Relaxed structures from a DFT study of these cases:
- N on O's site near the interface of amorphous HfO2 on amorphous InGaZn4O7
- N on O's site with added H near the interface of amorphous HfO2 on amorphous InGaZn4O7

They can include metastable forms and reference structures, such as a clean host or a free molecule. Learned potentials proposed many of the starting structures, and made any amorphous part.

A periodic cell (Ga11HHf40In11NO156Zn44, charge +3, net moment 1 μB), relaxed in r2SCAN:
264
Lattice="11 0 0 0 11 0 0 0 26.5684" pbc="T T T"
O 4.421 8.581 0.107
O 10.972 7.155 0.606
O 2.934 6.424 0.698
In 1.443 2.552 0.809
O 9.674 9.558 0.845
O 6.793 8.973 0.897
Zn 0.137 10.808 0.996
Zn 7.327 7.099 1.071
O 6.201 5.529 1.287
Zn 2.851 8.367 1.329
O 1.853 9.964 1.444
Zn 5.75 1.856 1.5
O 1.193 4.498 1.452
O 5.156 10.995 1.511
In 7.937 10.585 1.566
O 10.78 1.583 1.979
Zn 4.425 5.843 1.965
Zn 3.3 0.071 2.138
Zn 10.115 8.081 2.123
O 7.676 1.5 2.336
Zn 5.518 9.16 2.42
O 2.556 1.899 2.493
O 5.132 3.415 2.519
O 8.831 4.095 2.631
Zn 6.846 4.282 2.657
O 8.477 7.223 2.729
Ga 9.234 2.339 2.795
O 4.302 7.727 2.784
Zn 1.573 5.554 2.896
Zn 0.913 1.699 3.613
O 7.045 9.949 3.554
O 3.315 5.433 3.756
In 3.637 3.158 3.879
O 10.245 9.122 3.909
O 0.193 6.288 3.991
O 3.95 10.475 3.96
In 8.951 5.64 4.059
Zn 8.153 8.602 4.3
Zn 5.74 0.124 4.414
O 9.91 1.854 4.539
Ga 3.718 7.199 4.465
O 6.996 4.828 4.565
O 2.178 8.303 4.617
Ga 0.381 7.95 4.822
Zn 10.135 10.896 4.838
O 1.216 0.284 5.003
O 5.053 1.974 4.969
O 1.704 3.106 4.978
Ga 2.66 10.056 5.152
Zn 6.399 3.265 5.449
Zn 0.801 4.856 5.521
O 8.11 7.158 5.541
O 4.887 7.376 5.848
O 9.862 4.849 5.852
Zn 6.383 6.085 6.02
Zn 9.455 2.981 6.18
Ga 1.306 1.749 6.344
O 9.004 10.415 6.339
O 5.95 10.758 6.417
O 10.925 7.999 6.591
O 5.276 4.438 6.735
O 1.933 5.814 6.747
Zn 4.663 1.285 6.757
O 7.688 2.34 6.757
O 3.138 9.754 6.909
Ga 7.621 0.427 6.984
Zn 5.046 8.993 6.983
Zn 3.584 5.019 7.187
In 9.27 6.585 7.158
O 2.847 1.464 7.303
O 0.193 2.969 7.432
Zn 10.491 9.738 7.448
O 0.435 0.468 7.552
O 7.49 5.525 7.892
Zn 1.473 7.424 7.973
Ga 2.258 10.786 8.322
In 6.472 3.725 8.428
Zn 0.961 4.607 8.36
O 5.181 2.092 8.49
O 10.796 6.103 8.572
O 5.866 8.399 8.74
O 7.496 0.196 8.792
O 1 9.293 8.786
O 2.802 4.265 8.884
Ga 0.221 1.805 8.965
O 8.768 7.835 8.96
Zn 3.285 2.415 9.198
O 2.874 7.282 9.39
Zn 5.588 0.496 9.454
O 3.839 10.559 9.456
In 6.776 6.586 9.601
O 1.76 1.142 9.756
Zn 4.18 8.634 9.755
In 7.559 9.405 9.878
O 5.386 5.022 9.969
Ga 9.846 6.675 10.021
O 9.858 1.302 10.09
O 0.169 3.669 10.06
H 9.799 0.296 10.232
O 7.236 3.147 10.43
In 3.372 5.587 10.464
Zn 7.886 1.368 10.656
In 0.392 9.22 10.743
O 9.449 9.935 10.792
O 8.44 5.838 10.868
O 6.527 0.017 11.139
O 3.947 2.223 11.117
N 10.641 3.964 11.275
O 0.014 7.26 11.273
O 6.912 7.963 11.323
Zn 5.518 3.462 11.387
In 3.456 0.141 11.526
Zn 8.591 4.043 11.555
O 4.349 9.139 11.714
Zn 10.504 2.079 11.99
O 1.766 9.959 12.049
O 2.226 4.738 12.052
Zn 2.46 2.831 12.225
O 4.115 6.595 12.228
Zn 2.745 8.187 12.384
O 8.804 1.389 12.546
Zn 0.483 5.646 12.473
Zn 8.255 7.005 12.535
Ga 5.423 7.886 12.639
Zn 8.906 10.393 12.566
O 1.048 1.662 12.985
Zn 6.238 0.099 13.076
O 5.16 3.952 13.221
O 4.314 0.495 13.441
O 8.3 4.082 13.485
Zn 3.549 5.148 13.554
O 1.613 7.247 13.568
O 9.702 6.493 13.715
O 6.643 6.898 13.653
O 7.504 9.827 13.84
O 10.304 9.79 13.804
Zn 1.029 10.787 13.828
Zn 6.555 4.921 14.029
O 6.607 1.775 14.095
Ga 8.343 2.32 14.19
O 2.973 2.974 14.21
Zn 10.859 7.976 14.196
O 4.677 8.324 14.544
O 10.914 4.093 14.581
Hf 4.813 2.264 14.759
Hf 1.177 2.631 14.987
O 2.215 9.669 14.975
Zn 4.128 10.205 14.953
O 9.489 1.334 15.287
Hf 9.363 5.131 15.278
O 3.168 5.695 15.405
Hf 2.529 7.615 15.417
Hf 8.863 10.188 15.392
Hf 6.504 7.629 15.65
O 1.083 0.814 15.676
O 7.326 5.702 15.708
O 0.652 7.492 16.037
O 8.429 8.252 16.032
O 8.293 3.493 16.053
O 5.121 3.748 16.081
O 4.734 0.715 16.152
O 7.586 0.291 16.506
O 10.448 9.724 16.529
O 1.926 3.291 16.764
O 5.37 6.532 17.006
O 5.845 9.07 16.961
Hf 1.417 10.276 16.975
O 9.769 5.869 17.105
Hf 3.433 4.642 17.152
O 2.923 8.729 17.17
Hf 8.82 1.892 17.274
Hf 6.674 4.596 17.419
Hf 10.235 7.848 17.487
Hf 5.905 0.035 17.677
O 10.261 3.366 18.096
O 2.098 0.684 18.161
O 10.32 0.827 18.223
Hf 4.481 7.907 18.215
O 7.351 2.867 18.319
O 3.003 6.238 18.327
Hf 0.992 2.269 18.499
O 4.945 4.267 18.517
O 0.486 9.217 18.652
O 7.701 5.781 18.757
O 7.627 0.357 18.931
O 8.82 8.604 18.855
O 4.789 9.854 18.98
O 5.189 1.475 19.222
O 2.365 3.795 19.176
Hf 9.605 5.045 19.168
O 0.227 6.643 19.158
Hf 9.409 10.535 19.587
O 5.655 7.379 19.826
Hf 4.237 3.212 20.094
Hf 1.846 5.63 20.084
Hf 7.706 7.622 20.243
Hf 7.271 1.983 20.342
O 8.685 3.622 20.418
O 0.694 1.977 20.49
Hf 1.179 8.816 20.454
O 2.774 7.524 20.633
O 2.47 10.321 20.611
Hf 4.435 10.969 20.571
O 10.992 4.628 20.742
O 9.061 1.107 20.81
O 9.03 6.363 20.918
O 10.933 10.342 21.048
O 5.941 3.412 21.099
O 3.41 1.661 21.198
O 3.568 4.933 21.203
O 8.41 9.475 21.244
O 6.255 0.472 21.407
Hf 10.081 2.721 21.557
Hf 4.736 7.351 21.681
Hf 1.643 0.749 21.86
O 4.771 9.415 21.88
O 0.006 7.939 22.054
O 6.772 7.936 22.129
O 1.427 5.89 22.333
Hf 10.232 5.864 22.466
O 7.86 2.488 22.648
O 5.767 5.86 22.652
Hf 6.666 9.977 22.687
O 10.87 1.117 22.94
O 1.726 3.147 22.884
Hf 9.953 9.848 22.852
Hf 6.565 4.041 22.967
O 1.641 9.675 23.011
Hf 2.936 4.584 23.134
O 10.325 3.912 23.208
O 8.307 5.458 23.434
O 3.615 7.309 23.384
Hf 1.579 7.662 23.476
O 8.332 10.854 23.531
O 4.638 3.447 23.615
O 2.406 0.947 23.797
O 8.89 8.238 23.767
Hf 7.147 7.048 24.082
O 5.743 0.573 24.217
Hf 0.539 2.432 24.481
O 10.987 6.695 24.529
O 6.117 8.872 24.481
Hf 7.78 1.474 24.619
O 2.476 5.656 24.84
O 10.799 9.683 24.76
Hf 4.092 1.853 24.85
Zn 9.148 4.106 24.896
O 7.201 3.542 24.954
Hf 1.869 10.397 25.019
O 9.565 2.064 25.102
O 5.633 6.092 25.247
O 2.148 8.364 25.318
O 2.405 2.916 25.544
Hf 3.941 7.106 25.467
Hf 9.857 8.108 25.645
O 10.996 4.085 25.737
O 3.689 -0.001 25.773
O 8.211 6.994 25.901
O 0.851 0.883 26.047
Hf 5.59 10.167 26.018
Zn 5.943 4.374 26.239
O 7.3 0.364 26.276
Hf 1.053 5.672 26.328
O 5.113 2.598 26.38

A periodic cell (Ga11HHf40In11NO156Zn44, charge +4), relaxed in r2SCAN:
264
Lattice="11 0 0 0 11 0 0 0 26.5684" pbc="T T T"
O 4.417 8.574 0.124
O 10.969 7.151 0.603
O 2.917 6.425 0.728
In 1.45 2.543 0.8
O 9.678 9.554 0.838
O 6.797 8.966 0.901
Zn 0.149 10.795 0.987
Zn 7.335 7.094 1.071
O 6.217 5.518 1.285
Zn 2.845 8.368 1.337
O 1.178 4.483 1.44
Zn 5.763 1.847 1.488
O 1.847 9.957 1.494
O 5.163 10.989 1.513
In 7.942 10.578 1.563
O 10.787 1.57 1.969
Zn 4.45 5.852 1.958
Zn 3.312 0.064 2.138
Zn 10.117 8.08 2.118
O 7.684 1.49 2.34
Zn 5.527 9.155 2.428
O 2.571 1.894 2.479
O 5.156 3.4 2.52
O 8.846 4.08 2.631
Zn 6.865 4.269 2.65
O 8.485 7.216 2.734
Ga 9.246 2.323 2.789
Zn 1.622 5.599 2.821
O 4.324 7.712 2.794
Zn 0.928 1.665 3.584
O 7.059 9.94 3.562
O 3.323 5.417 3.756
In 3.645 3.153 3.859
O 10.252 9.101 3.919
In 8.968 5.629 4.047
O 0.225 6.269 3.966
O 3.974 10.454 3.959
Zn 8.162 8.589 4.309
Zn 5.755 0.117 4.414
O 9.921 1.829 4.538
Ga 3.735 7.177 4.466
O 7.017 4.813 4.567
O 2.192 8.275 4.616
Ga 0.395 7.927 4.812
Zn 10.142 10.874 4.844
O 1.237 0.259 4.97
O 5.052 1.964 4.966
O 1.709 3.08 4.967
Ga 2.675 10.029 5.134
Zn 6.4 3.252 5.433
Zn 0.832 4.851 5.414
O 8.126 7.138 5.551
O 9.895 4.827 5.838
O 4.891 7.349 5.863
Zn 6.397 6.075 6.003
Zn 9.445 2.969 6.144
Ga 1.316 1.718 6.298
O 8.992 10.377 6.336
O 5.948 10.749 6.431
O 10.949 7.95 6.59
Zn 4.659 1.28 6.746
O 5.286 4.437 6.736
O 1.933 5.769 6.722
O 7.688 2.327 6.752
O 3.143 9.712 6.897
Ga 7.625 0.414 6.978
Zn 5.063 8.973 6.979
Zn 3.607 5.037 7.213
In 9.285 6.54 7.157
O 2.835 1.424 7.292
Zn 10.462 9.665 7.445
O 0.418 0.4 7.468
O 0.182 2.923 7.453
O 7.512 5.504 7.917
Zn 1.493 7.418 7.945
Zn 0.985 4.593 8.193
Ga 2.274 10.738 8.296
In 6.46 3.713 8.414
O 5.165 2.082 8.488
O 10.797 6.043 8.576
O 5.897 8.397 8.747
O 7.516 0.201 8.796
O 1.001 9.278 8.792
Ga 0.201 1.662 8.857
O 2.763 4.241 8.897
O 8.806 7.839 8.973
Zn 3.258 2.388 9.18
O 2.935 7.234 9.29
Zn 5.588 0.462 9.409
O 3.837 10.537 9.449
In 6.793 6.57 9.605
O 1.725 1.113 9.717
Zn 4.19 8.605 9.741
In 7.577 9.399 9.885
O 5.37 5.025 9.966
Ga 9.893 6.693 10.023
O 9.872 1.414 10.092
O 0.166 3.878 10.22
H 9.796 0.399 10.27
O 7.197 3.137 10.426
In 3.334 5.582 10.466
Zn 7.849 1.356 10.63
In 0.4 9.277 10.757
O 9.468 10.038 10.768
O 8.519 5.8 10.884
O 6.501 0.003 11.129
O 3.914 2.212 11.105
N 10.69 4.082 11.344
O 0.048 7.305 11.268
O 6.946 7.928 11.321
Zn 5.461 3.466 11.371
In 3.509 0.12 11.523
Zn 8.402 4.048 11.63
O 4.36 9.11 11.698
Zn 10.45 2.128 12.013
O 2.175 4.736 12.073
O 1.79 9.99 12.065
O 4.086 6.588 12.223
Zn 2.478 2.822 12.258
Zn 2.754 8.219 12.44
O 8.759 1.445 12.534
Zn 0.509 5.781 12.623
Zn 8.271 7.001 12.559
Ga 5.422 7.858 12.636
Zn 8.914 10.439 12.56
O 1 1.714 12.968
Zn 6.247 0.112 13.081
O 5.138 3.95 13.212
O 4.32 0.487 13.445
O 8.273 4.107 13.522
Zn 3.534 5.15 13.558
O 1.6 7.276 13.6
O 9.725 6.525 13.738
O 6.641 6.882 13.655
O 7.522 9.845 13.818
O 10.308 9.827 13.787
Zn 1.042 10.811 13.831
O 6.596 1.788 14.106
Zn 6.502 4.914 14.089
Ga 8.326 2.34 14.239
O 2.956 2.957 14.224
Zn 10.848 8.037 14.267
O 4.679 8.322 14.53
O 10.902 4.129 14.571
Hf 4.8 2.258 14.779
Hf 1.15 2.65 14.998
O 2.213 9.654 14.983
Zn 4.126 10.199 14.965
O 9.504 1.345 15.287
Hf 9.357 5.155 15.31
O 3.155 5.693 15.398
Hf 8.859 10.199 15.389
Hf 2.521 7.614 15.472
O 1.1 0.815 15.646
O 7.322 5.71 15.729
Hf 6.492 7.637 15.655
O 8.301 3.492 16.048
O 8.42 8.262 16.017
O 5.121 3.764 16.07
O 0.645 7.466 16.059
O 4.724 0.716 16.159
O 7.58 0.304 16.488
O 10.458 9.713 16.501
O 1.9 3.311 16.762
O 5.353 6.546 17.007
O 5.831 9.081 16.952
Hf 1.411 10.302 16.985
O 9.761 5.879 17.135
Hf 3.42 4.649 17.157
O 2.907 8.753 17.199
Hf 8.818 1.893 17.293
Hf 6.664 4.607 17.443
Hf 10.232 7.862 17.512
Hf 5.908 0.045 17.683
O 2.101 0.718 18.149
O 10.248 3.372 18.106
O 10.332 0.827 18.205
Hf 4.477 7.915 18.231
O 7.35 2.884 18.325
O 2.988 6.253 18.306
Hf 0.984 2.29 18.512
O 4.932 4.272 18.514
O 0.451 9.259 18.66
O 7.687 5.787 18.77
O 8.799 8.617 18.845
O 7.647 0.384 18.91
O 4.806 9.859 18.984
O 5.193 1.478 19.22
O 2.363 3.811 19.171
Hf 9.59 5.054 19.189
O 0.235 6.689 19.18
Hf 9.422 10.536 19.587
O 5.652 7.385 19.831
Hf 4.232 3.215 20.1
Hf 1.843 5.638 20.094
Hf 7.269 1.985 20.35
Hf 7.7 7.64 20.256
O 8.681 3.631 20.428
Hf 1.172 8.808 20.45
O 0.692 1.982 20.493
O 2.781 7.528 20.623
O 2.464 10.32 20.587
Hf 4.429 10.971 20.57
O 10.993 4.638 20.738
O 9.066 1.112 20.803
O 9.027 6.375 20.921
O 5.938 3.418 21.095
O 10.937 10.343 21.053
O 3.403 1.663 21.191
O 3.565 4.936 21.204
O 8.416 9.477 21.235
O 6.254 0.47 21.401
Hf 10.081 2.723 21.561
Hf 4.732 7.358 21.689
Hf 1.639 0.739 21.853
O 4.755 9.424 21.888
O 0.005 7.944 22.057
O 6.763 7.952 22.136
O 1.427 5.896 22.335
Hf 10.226 5.872 22.476
O 7.855 2.484 22.642
O 5.769 5.866 22.652
Hf 6.641 9.991 22.707
Hf 9.939 9.846 22.847
O 10.871 1.118 22.937
O 1.724 3.158 22.886
Hf 6.566 4.044 22.964
O 1.666 9.672 22.997
Hf 2.938 4.59 23.14
O 10.322 3.916 23.206
O 8.303 5.459 23.433
O 3.609 7.298 23.389
Hf 1.576 7.668 23.479
O 8.325 10.852 23.532
O 4.639 3.447 23.612
O 2.412 0.948 23.784
O 8.886 8.234 23.766
Hf 7.141 7.048 24.085
O 5.741 0.558 24.208
Hf 0.54 2.43 24.475
O 10.984 6.691 24.527
O 6.1 8.863 24.492
Hf 7.778 1.474 24.623
O 10.809 9.669 24.742
Hf 4.093 1.852 24.844
O 7.201 3.54 24.949
Zn 9.145 4.103 24.895
O 2.478 5.652 24.856
Hf 1.875 10.398 25
O 9.564 2.057 25.096
O 5.626 6.089 25.252
O 2.152 8.368 25.319
O 2.407 2.91 25.537
Hf 3.935 7.105 25.475
Hf 9.855 8.107 25.642
O 10.988 4.078 25.728
O 3.686 10.997 25.774
O 8.211 6.991 25.899
O 0.856 0.873 26.039
Hf 5.585 10.16 26.027
Zn 5.943 4.37 26.235
O 7.294 0.363 26.278
Hf 1.04 5.662 26.322
O 5.118 2.591 26.373

A periodic cell (Ga11HHf40In11NO156Zn44, charge +4, net moment 2 μB), relaxed in r2SCAN:
264
Lattice="11 0 0 0 11 0 0 0 26.5684" pbc="T T T"
O 4.41 8.586 0.126
O 10.978 7.151 0.608
O 2.911 6.444 0.739
In 1.519 2.517 0.805
O 6.799 8.954 0.936
O 9.712 9.55 0.861
Zn 0.199 10.784 1.001
Zn 7.346 7.083 1.09
O 6.237 5.492 1.326
O 1.203 4.46 1.41
Zn 2.854 8.387 1.352
Zn 5.827 1.837 1.477
O 5.202 10.99 1.503
O 1.858 9.957 1.637
In 7.967 10.559 1.561
Zn 4.474 5.901 1.935
O 10.851 1.564 1.98
Zn 3.368 0.077 2.128
Zn 10.137 8.067 2.132
O 7.739 1.463 2.339
O 2.621 1.887 2.495
Zn 5.543 9.189 2.485
O 5.26 3.304 2.617
O 8.888 4.053 2.664
Zn 6.91 4.255 2.698
Ga 9.298 2.294 2.791
Zn 1.668 5.583 2.783
O 8.517 7.174 2.757
O 4.356 7.714 2.805
Zn 0.972 1.639 3.61
O 7.11 9.929 3.607
O 3.367 5.385 3.727
In 3.706 3.122 3.898
O 4.103 10.435 3.945
O 0.276 6.223 3.962
O 10.282 9.068 3.957
In 9.029 5.589 4.085
Zn 8.186 8.528 4.297
Zn 5.868 0.135 4.5
O 9.966 1.779 4.537
Ga 3.779 7.123 4.462
O 7.078 4.764 4.632
O 2.236 8.234 4.598
Ga 0.438 7.881 4.819
Zn 10.176 10.828 4.893
O 1.32 0.225 5.009
O 1.799 3.014 4.99
Ga 2.753 9.981 5.043
O 5.082 1.923 5.085
Zn 0.911 4.798 5.39
Zn 6.393 3.248 5.521
O 8.184 7.105 5.585
O 4.949 7.308 5.845
O 9.966 4.779 5.873
Zn 6.457 6.048 6.039
Zn 9.51 2.908 6.142
Ga 1.454 1.636 6.334
O 9.132 10.479 6.476
O 6.117 10.746 6.547
O 0.005 7.874 6.588
O 1.963 5.693 6.725
O 3.318 9.687 6.79
Zn 4.73 1.175 6.855
O 7.749 2.354 6.871
O 5.326 4.481 6.854
Zn 5.212 8.943 6.907
Ga 7.743 0.454 7.169
In 9.354 6.502 7.198
O 2.905 1.36 7.446
O 0.24 2.72 7.375
Zn 3.714 5.306 7.462
O 0.653 0.215 7.613
Zn 10.4 9.477 7.605
O 7.555 5.574 8.023
Zn 1.502 7.274 7.959
Zn 0.97 4.442 8.111
Ga 2.328 10.451 8.164
O 5.285 2.011 8.542
In 6.538 3.689 8.451
O 10.847 5.915 8.619
O 5.941 8.43 8.678
Ga 0.304 1.54 8.898
O 2.704 4.229 8.937
O 9.221 8.122 8.878
O 1.137 9.068 8.866
O 7.987 0.231 9.021
O 3.266 7.023 8.969
Zn 3.271 2.412 9.167
O 3.62 10.53 9.535
H 9.34 0.296 9.589
O 10.188 3.281 9.647
In 6.622 6.516 9.651
Zn 4.19 8.594 9.708
Zn 5.232 0.672 9.855
In 7.486 9.345 9.908
O 5.278 4.944 9.994
Ga 10.036 6.753 10.039
O 10.259 0.413 10.051
O 1.582 1.732 10.173
O 7.217 3.178 10.486
In 3.21 5.565 10.49
In 0.038 9.35 10.648
Zn 7.679 1.361 10.749
O 8.523 6.059 10.848
N 10.21 3.448 10.884
O 4.02 2.071 11.088
O 0.397 7.267 11.162
O 6.517 7.899 11.214
O 6.407 10.907 11.154
Zn 5.437 3.473 11.405
O 9.046 9.067 11.371
Zn 8.458 4.272 11.566
In 3.195 0.046 11.667
O 3.994 9.01 11.668
Zn 10.62 1.569 11.773
Zn 2.213 2.784 11.876
O 1.955 4.684 12.015
O 1.422 10.01 12.032
Zn 2.292 8.098 12.157
O 3.862 6.503 12.268
O 8.805 1.298 12.381
Zn 8.22 7.369 12.446
Ga 5.139 7.817 12.643
Zn 8.749 10.358 12.715
Zn 0.501 5.717 12.948
O 0.993 1.676 13.025
Zn 6.105 0.012 13.137
O 5.146 4.012 13.217
O 4.227 0.458 13.454
O 8.287 4.098 13.458
Zn 3.407 5.017 13.574
O 6.577 7.006 13.571
O 9.637 6.613 13.685
O 1.488 7.316 13.675
O 6.562 1.789 13.933
Zn 0.92 10.845 13.922
Ga 8.306 2.308 14.023
Zn 6.53 5.04 13.974
O 7.343 9.812 14.019
O 10.191 9.9 13.959
O 2.941 2.998 14.138
Zn 10.75 8.085 14.346
O 10.988 4.318 14.479
O 4.564 8.35 14.527
Hf 4.787 2.331 14.711
Hf 1.149 2.719 14.949
O 2.16 9.771 14.989
Zn 4.075 10.264 15.051
O 9.437 1.47 15.198
Hf 9.318 5.228 15.263
O 3.084 5.738 15.399
Hf 2.569 7.696 15.401
Hf 8.801 10.241 15.519
O 7.302 5.81 15.635
Hf 6.501 7.746 15.578
O 1 0.931 15.738
O 5.086 3.809 16.031
O 8.429 8.293 16.046
O 4.736 0.812 16.128
O 8.269 3.648 16.073
O 0.675 7.706 16.108
O 7.58 0.455 16.55
O 1.912 3.356 16.728
O 10.359 9.85 16.687
O 5.369 6.626 16.948
O 5.837 9.178 16.905
O 9.782 5.947 17.05
Hf 1.384 10.311 16.985
O 2.975 8.817 17.13
Hf 8.827 2.047 17.225
Hf 3.4 4.712 17.156
Hf 6.662 4.663 17.37
Hf 10.263 7.884 17.557
Hf 5.884 0.13 17.695
O 10.278 3.467 18.03
O 2.076 0.721 18.162
Hf 4.503 7.971 18.192
O 10.256 0.947 18.264
O 7.32 2.89 18.285
O 3.008 6.321 18.342
Hf 0.976 2.316 18.469
O 4.939 4.328 18.481
O 7.7 5.809 18.698
O 0.582 9.212 18.676
O 8.836 8.645 18.892
O 7.542 0.324 19.005
O 4.789 9.913 18.981
O 2.35 3.866 19.143
O 0.188 6.636 19.136
O 5.175 1.533 19.22
Hf 9.585 5.084 19.153
Hf 9.366 10.602 19.586
O 5.645 7.425 19.828
Hf 4.232 3.284 20.073
Hf 1.818 5.677 20.098
Hf 7.243 2.013 20.337
Hf 7.69 7.685 20.27
O 8.679 3.633 20.372
O 0.658 2.046 20.467
Hf 1.194 8.907 20.521
Hf 4.428 0.028 20.58
O 2.467 10.416 20.637
O 2.73 7.549 20.704
O 9.018 1.137 20.841
O 10.956 4.678 20.753
O 8.979 6.381 20.915
O 10.89 10.392 21.044
O 5.936 3.469 21.086
O 3.401 1.749 21.16
O 3.536 4.948 21.221
O 8.37 9.511 21.263
O 6.217 0.54 21.455
Hf 10.043 2.757 21.558
Hf 4.72 7.38 21.693
Hf 1.634 0.865 21.848
O 4.764 9.448 21.868
O 10.98 7.939 22.047
O 6.752 7.959 22.151
O 1.406 5.878 22.355
Hf 10.198 5.895 22.462
O 7.855 2.538 22.653
O 5.739 5.889 22.68
Hf 6.646 10.005 22.693
O 1.68 3.102 22.863
Hf 9.941 9.875 22.856
O 10.865 1.135 22.962
Hf 6.534 4.067 22.97
O 1.589 9.662 22.963
Hf 2.89 4.551 23.14
O 10.296 3.935 23.212
O 8.281 5.483 23.439
O 3.613 7.356 23.403
Hf 1.569 7.659 23.465
O 8.318 10.881 23.537
O 4.612 3.452 23.615
O 2.51 0.91 23.734
O 8.879 8.258 23.78
Hf 7.131 7.075 24.104
O 5.728 0.595 24.249
Hf 0.471 2.465 24.503
O 10.981 6.714 24.53
O 6.105 8.896 24.494
Hf 7.759 1.489 24.628
O 2.474 5.665 24.844
O 10.792 9.707 24.759
Hf 4.096 1.85 24.856
Zn 9.098 4.149 24.893
Hf 1.868 10.412 24.943
O 7.167 3.553 24.961
O 9.534 2.081 25.136
O 5.623 6.117 25.291
O 2.139 8.398 25.307
O 2.367 2.932 25.493
Hf 3.922 7.124 25.47
Hf 9.862 8.122 25.644
O 10.936 4.125 25.717
O 3.661 0.009 25.811
O 8.216 7.004 25.914
O 0.87 0.874 26.031
Hf 5.576 10.173 26.044
O 7.299 0.365 26.286
Zn 5.925 4.381 26.255
Hf 1.031 5.664 26.314
O 5.072 2.619 26.417
